Relaxed structures from a DFT study of these cases:
- the etch reaction Mo(s) + 4 CO(g) → Mo(CO)4(g) of bulk Mo (Im-3m)
- the reaction Mo(CO)3* + CO(g) → Mo(CO)4* at the added Mo atom (originally bonded to 4 Mo) on Mo(110) with an adatom
- the reaction Mo* + 4 CO(g) → Mo(CO)4(g) at the added Mo atom (originally bonded to 4 Mo) on Mo(110) with an adatom
- the reaction Mo(CO)4* → Mo(CO)4(g) at the added Mo atom (originally bonded to 4 Mo) on Mo(110) with an adatom
- the added Mo atom (originally bonded to 4 Mo) carrying 4 CO on Mo(110) with an adatom
- the added Mo atom (originally bonded to 4 Mo) carrying 3 CO on Mo(110) with an adatom

They can include metastable forms and reference structures, such as a clean host or a free molecule. Learned potentials proposed many of the starting structures, and made any amorphous part.

A slab (C4Mo76O4), relaxed in r2SCAN+rVV10 with the first 25 atoms held:
84
Lattice="15.7201 0 0 7.8601 11.1158 0 0 0 25" pbc="T T F"
Mo 0 0 6
Mo 3.144 0 6
Mo 6.288 0 6
Mo 9.432 0 6
Mo 12.576 0 6
Mo 1.572 2.223 6
Mo 4.716 2.223 6
Mo 7.86 2.223 6
Mo 11.004 2.223 6
Mo 14.148 2.223 6
Mo 3.144 4.446 6
Mo 6.288 4.446 6
Mo 9.432 4.446 6
Mo 12.576 4.446 6
Mo 15.72 4.446 6
Mo 4.716 6.67 6
Mo 7.86 6.67 6
Mo 11.004 6.67 6
Mo 14.148 6.67 6
Mo 17.292 6.67 6
Mo 6.288 8.893 6
Mo 9.432 8.893 6
Mo 12.576 8.893 6
Mo 15.72 8.893 6
Mo 18.864 8.893 6
Mo 6.258 2.22 8.113
Mo 9.415 2.219 8.106
Mo 12.623 2.219 8.104
Mo 15.761 2.207 8.128
Mo 4.695 4.449 8.148
Mo 7.812 4.446 8.11
Mo 14.199 4.445 8.126
Mo 11.012 4.459 8.114
Mo 6.265 6.669 8.117
Mo 9.409 6.666 8.148
Mo 12.587 6.682 8.128
Mo 15.735 6.681 8.14
Mo 14.155 8.9 8.136
Mo 20.439 8.901 8.145
Mo 12.57 11.112 8.14
Mo 7.863 0.016 8.163
Mo 14.168 -0.001 8.156
Mo 3.146 2.224 8.152
Mo 17.303 4.45 8.154
Mo 18.86 6.676 8.152
Mo 7.857 8.872 8.173
Mo 10.991 8.886 8.163
Mo 17.299 8.92 8.159
Mo 9.439 11.098 8.157
Mo 18.873 11.114 8.151
Mo 6.276 4.445 10.241
Mo 4.716 2.203 10.273
Mo 11.073 2.221 10.252
Mo 17.264 2.206 10.28
Mo 9.331 4.407 10.294
Mo 12.643 4.514 10.266
Mo 15.723 4.471 10.269
Mo 18.858 4.458 10.283
Mo 4.737 6.68 10.279
Mo 14.178 6.7 10.279
Mo 17.309 6.696 10.293
Mo 12.598 8.894 10.289
Mo 15.734 8.949 10.292
Mo 18.868 8.933 10.297
Mo 22.001 8.896 10.282
Mo 7.868 11.075 10.304
Mo 10.995 11.096 10.301
Mo 14.123 11.096 10.28
Mo 20.449 11.09 10.322
Mo 9.416 0.013 10.432
Mo 7.843 2.224 10.35
Mo 14.126 2.255 10.393
Mo 7.869 6.646 10.4
Mo 11.076 6.613 10.356
Mo 9.442 8.905 10.376
C 9.661 2.692 11.747
C 12.674 2.817 11.814
C 9.707 5.924 11.837
O 8.876 1.654 12.092
O 9.102 7.094 12.082
Mo 10.876 4.248 12.374
O 12.393 2.931 13.053
C 10.17 4.809 14.236
O 9.688 5.162 15.208

A slab (C4Mo76O4), relaxed in r2SCAN+rVV10 with the first 25 atoms held:
84
Lattice="15.7201 0 0 7.8601 11.1158 0 0 0 25" pbc="T T F"
Mo 0 0 6
Mo 3.144 0 6
Mo 6.288 0 6
Mo 9.432 0 6
Mo 12.576 0 6
Mo 1.572 2.223 6
Mo 4.716 2.223 6
Mo 7.86 2.223 6
Mo 11.004 2.223 6
Mo 14.148 2.223 6
Mo 3.144 4.446 6
Mo 6.288 4.446 6
Mo 9.432 4.446 6
Mo 12.576 4.446 6
Mo 15.72 4.446 6
Mo 4.716 6.67 6
Mo 7.86 6.67 6
Mo 11.004 6.67 6
Mo 14.148 6.67 6
Mo 17.292 6.67 6
Mo 6.288 8.893 6
Mo 9.432 8.893 6
Mo 12.576 8.893 6
Mo 15.72 8.893 6
Mo 18.864 8.893 6
Mo 4.714 0.001 8.138
Mo 6.271 2.212 8.133
Mo 9.413 2.218 8.1
Mo 12.611 2.222 8.111
Mo 15.751 2.211 8.12
Mo 4.706 4.444 8.149
Mo 7.82 4.445 8.113
Mo 14.188 4.434 8.126
Mo 17.301 4.449 8.149
Mo 11.011 4.46 8.116
Mo 6.276 6.669 8.124
Mo 12.586 6.676 8.136
Mo 15.723 6.675 8.145
Mo 14.146 8.9 8.133
Mo 20.445 8.898 8.144
Mo 9.433 11.107 8.143
Mo 18.874 11.109 8.141
Mo 7.863 0.003 8.154
Mo 14.159 0.002 8.16
Mo 3.148 2.224 8.152
Mo 9.426 6.667 8.159
Mo 18.86 6.669 8.155
Mo 7.859 8.877 8.168
Mo 10.991 8.894 8.155
Mo 17.293 8.902 8.151
Mo 4.728 2.204 10.277
Mo 7.856 2.203 10.342
Mo 11.001 2.173 10.284
Mo 17.264 2.205 10.272
Mo 9.356 4.396 10.277
Mo 6.278 4.464 10.253
Mo 12.587 4.484 10.322
Mo 15.702 4.46 10.262
Mo 18.861 4.455 10.288
Mo 4.732 6.677 10.282
Mo 14.167 6.719 10.268
Mo 17.309 6.673 10.302
Mo 12.599 8.905 10.291
Mo 15.737 8.907 10.289
Mo 18.868 8.911 10.287
Mo 21.998 8.909 10.284
Mo 7.867 11.069 10.303
Mo 11.001 11.101 10.292
Mo 14.147 11.094 10.303
Mo 17.296 11.108 10.348
Mo 20.437 11.103 10.341
Mo 14.117 2.25 10.389
Mo 7.874 6.64 10.371
Mo 11.083 6.672 10.371
Mo 9.45 8.924 10.36
C 9.564 2.525 11.799
C 12.63 2.65 11.826
C 9.677 5.897 11.838
O 9.269 7.169 11.968
Mo 10.968 4.356 12.316
O 9.467 2.69 13.027
O 12.376 2.862 13.04
C 11.665 5.825 13.559
O 12.037 6.705 14.188

A slab (C4Mo76O4), relaxed in r2SCAN+rVV10 with the first 25 atoms held:
84
Lattice="15.7201 0 0 7.8601 11.1158 0 0 0 25" pbc="T T F"
Mo 0 0 6
Mo 3.144 0 6
Mo 6.288 0 6
Mo 9.432 0 6
Mo 12.576 0 6
Mo 1.572 2.223 6
Mo 4.716 2.223 6
Mo 7.86 2.223 6
Mo 11.004 2.223 6
Mo 14.148 2.223 6
Mo 3.144 4.446 6
Mo 6.288 4.446 6
Mo 9.432 4.446 6
Mo 12.576 4.446 6
Mo 15.72 4.446 6
Mo 4.716 6.67 6
Mo 7.86 6.67 6
Mo 11.004 6.67 6
Mo 14.148 6.67 6
Mo 17.292 6.67 6
Mo 6.288 8.893 6
Mo 9.432 8.893 6
Mo 12.576 8.893 6
Mo 15.72 8.893 6
Mo 18.864 8.893 6
Mo 6.258 2.221 8.113
Mo 9.415 2.219 8.106
Mo 12.623 2.219 8.104
Mo 15.761 2.208 8.128
Mo 4.695 4.448 8.148
Mo 7.812 4.446 8.11
Mo 14.199 4.445 8.127
Mo 11.011 4.459 8.115
Mo 6.266 6.669 8.118
Mo 9.409 6.666 8.147
Mo 12.588 6.682 8.128
Mo 15.735 6.681 8.141
Mo 14.155 8.9 8.136
Mo 20.439 8.901 8.145
Mo 12.57 11.112 8.14
Mo 7.863 0.016 8.163
Mo 14.168 -0.001 8.156
Mo 3.146 2.224 8.153
Mo 17.304 4.45 8.154
Mo 18.861 6.676 8.152
Mo 7.857 8.873 8.172
Mo 10.991 8.886 8.163
Mo 17.299 8.919 8.159
Mo 9.438 11.097 8.157
Mo 18.872 11.114 8.152
Mo 6.276 4.444 10.241
Mo 4.716 2.203 10.274
Mo 11.074 2.222 10.253
Mo 17.264 2.206 10.28
Mo 9.331 4.408 10.295
Mo 12.642 4.514 10.267
Mo 15.722 4.471 10.27
Mo 18.858 4.458 10.284
Mo 4.736 6.679 10.279
Mo 14.177 6.701 10.279
Mo 17.308 6.696 10.294
Mo 12.598 8.894 10.289
Mo 15.734 8.948 10.292
Mo 18.868 8.932 10.297
Mo 22.001 8.895 10.283
Mo 7.869 11.073 10.304
Mo 10.995 11.095 10.301
Mo 14.124 11.097 10.28
Mo 20.45 11.089 10.322
Mo 9.416 0.011 10.431
Mo 7.844 2.224 10.352
Mo 14.125 2.254 10.394
Mo 7.868 6.646 10.398
Mo 11.077 6.615 10.354
Mo 9.442 8.903 10.379
C 9.66 2.698 11.75
C 12.671 2.816 11.814
C 9.708 5.927 11.832
O 8.881 1.656 12.091
O 9.106 7.101 12.076
Mo 10.879 4.252 12.373
O 12.393 2.934 13.054
C 10.194 4.86 14.229
O 9.725 5.244 15.195

A slab (C4Mo76O4), relaxed in r2SCAN+rVV10 with the first 25 atoms held:
84
Lattice="15.7201 0 0 7.8601 11.1158 0 0 0 25" pbc="T T F"
Mo 0 0 6
Mo 3.144 0 6
Mo 6.288 0 6
Mo 9.432 0 6
Mo 12.576 0 6
Mo 1.572 2.223 6
Mo 4.716 2.223 6
Mo 7.86 2.223 6
Mo 11.004 2.223 6
Mo 14.148 2.223 6
Mo 3.144 4.446 6
Mo 6.288 4.446 6
Mo 9.432 4.446 6
Mo 12.576 4.446 6
Mo 15.72 4.446 6
Mo 4.716 6.67 6
Mo 7.86 6.67 6
Mo 11.004 6.67 6
Mo 14.148 6.67 6
Mo 17.292 6.67 6
Mo 6.288 8.893 6
Mo 9.432 8.893 6
Mo 12.576 8.893 6
Mo 15.72 8.893 6
Mo 18.864 8.893 6
Mo 6.285 2.213 8.145
Mo 9.417 2.238 8.131
Mo 12.586 2.237 8.138
Mo 15.719 2.213 8.146
Mo 4.698 4.438 8.147
Mo 7.817 4.446 8.119
Mo 14.19 4.446 8.12
Mo 17.308 4.438 8.147
Mo 6.249 6.672 8.121
Mo 9.391 6.67 8.105
Mo 12.618 6.669 8.106
Mo 15.758 6.672 8.121
Mo 9.433 11.095 8.149
Mo 12.573 11.095 8.148
Mo 15.721 11.114 8.137
Mo 22.005 11.114 8.137
Mo 11.003 0.029 8.166
Mo 3.142 2.213 8.153
Mo 11.004 4.446 8.153
Mo 18.864 6.67 8.153
Mo 7.852 8.881 8.167
Mo 11.004 8.902 8.159
Mo 14.155 8.882 8.167
Mo 17.297 8.907 8.152
Mo 20.43 8.908 8.153
Mo 11.004 6.682 10.181
Mo 9.436 0.023 10.304
Mo 12.572 0.018 10.306
Mo 1.581 2.197 10.292
Mo 4.708 2.198 10.292
Mo 7.839 2.214 10.275
Mo 14.175 2.211 10.274
Mo 3.145 4.418 10.288
Mo 9.328 4.441 10.337
Mo 12.684 4.44 10.339
Mo 6.271 4.453 10.261
Mo 15.74 4.456 10.261
Mo 7.824 6.632 10.345
Mo 14.184 6.633 10.345
Mo 17.291 6.684 10.276
Mo 20.437 6.682 10.276
Mo 15.766 8.937 10.283
Mo 18.863 8.902 10.294
Mo 21.962 8.939 10.284
Mo 7.868 11.075 10.287
Mo 11.004 11.057 10.298
Mo 14.139 11.077 10.286
Mo 9.392 8.898 10.412
Mo 12.615 8.901 10.412
Mo 11.01 2.305 10.514
C 9.529 6.164 11.728
C 12.48 6.158 11.73
O 8.883 7.312 12.046
O 13.114 7.313 12.043
Mo 11.007 4.919 12.446
C 11.144 2.663 12.451
O 11.195 3.058 13.607
C 10.996 6.23 13.998
O 10.985 7.021 14.819

A slab (C4Mo76O4), relaxed in r2SCAN+rVV10 with the first 25 atoms held:
84
Lattice="15.7201 0 0 7.8601 11.1158 0 0 0 25" pbc="T T F"
Mo 0 0 6
Mo 3.144 0 6
Mo 6.288 0 6
Mo 9.432 0 6
Mo 12.576 0 6
Mo 1.572 2.223 6
Mo 4.716 2.223 6
Mo 7.86 2.223 6
Mo 11.004 2.223 6
Mo 14.148 2.223 6
Mo 3.144 4.446 6
Mo 6.288 4.446 6
Mo 9.432 4.446 6
Mo 12.576 4.446 6
Mo 15.72 4.446 6
Mo 4.716 6.67 6
Mo 7.86 6.67 6
Mo 11.004 6.67 6
Mo 14.148 6.67 6
Mo 17.292 6.67 6
Mo 6.288 8.893 6
Mo 9.432 8.893 6
Mo 12.576 8.893 6
Mo 15.72 8.893 6
Mo 18.864 8.893 6
Mo 7.86 0.001 8.128
Mo 14.149 0.001 8.128
Mo 6.293 2.225 8.148
Mo 15.716 2.225 8.148
Mo 4.704 4.439 8.147
Mo 7.835 4.446 8.131
Mo 14.173 4.446 8.13
Mo 17.304 4.439 8.147
Mo 6.255 6.663 8.118
Mo 9.383 6.669 8.097
Mo 12.625 6.669 8.097
Mo 15.753 6.663 8.118
Mo 18.864 6.659 8.149
Mo 17.293 8.893 8.149
Mo 20.435 8.893 8.149
Mo 9.434 11.105 8.14
Mo 12.575 11.105 8.14
Mo 18.864 11.113 8.13
Mo 3.144 2.217 8.151
Mo 9.43 2.239 8.16
Mo 12.578 2.239 8.16
Mo 11.004 4.449 8.181
Mo 7.853 8.893 8.162
Mo 11.004 8.907 8.154
Mo 14.155 8.893 8.162
Mo 11.004 6.729 10.203
Mo 1.572 2.207 10.283
Mo 4.716 2.207 10.283
Mo 7.857 2.217 10.276
Mo 14.151 2.217 10.276
Mo 3.144 4.421 10.291
Mo 6.312 4.459 10.275
Mo 15.696 4.459 10.275
Mo 7.844 6.63 10.31
Mo 14.163 6.63 10.31
Mo 17.297 6.669 10.277
Mo 20.432 6.669 10.276
Mo 15.774 8.935 10.265
Mo 18.864 8.881 10.288
Mo 21.954 8.935 10.265
Mo 7.856 11.1 10.288
Mo 11.004 11.068 10.303
Mo 14.153 11.1 10.288
Mo 17.29 11.114 10.292
Mo 20.438 11.114 10.292
Mo 11.004 2.161 10.375
Mo 9.372 8.952 10.408
Mo 12.636 8.952 10.408
Mo 9.432 4.477 10.463
Mo 12.576 4.477 10.46
C 9.53 6.574 11.763
C 12.478 6.568 11.765
C 11.005 3.442 11.957
O 8.691 7.589 12.035
O 13.312 7.587 12.036
Mo 11.002 5.458 12.593
O 11.013 3.497 13.249
C 10.999 6.663 14.287
O 10.999 7.4 15.157
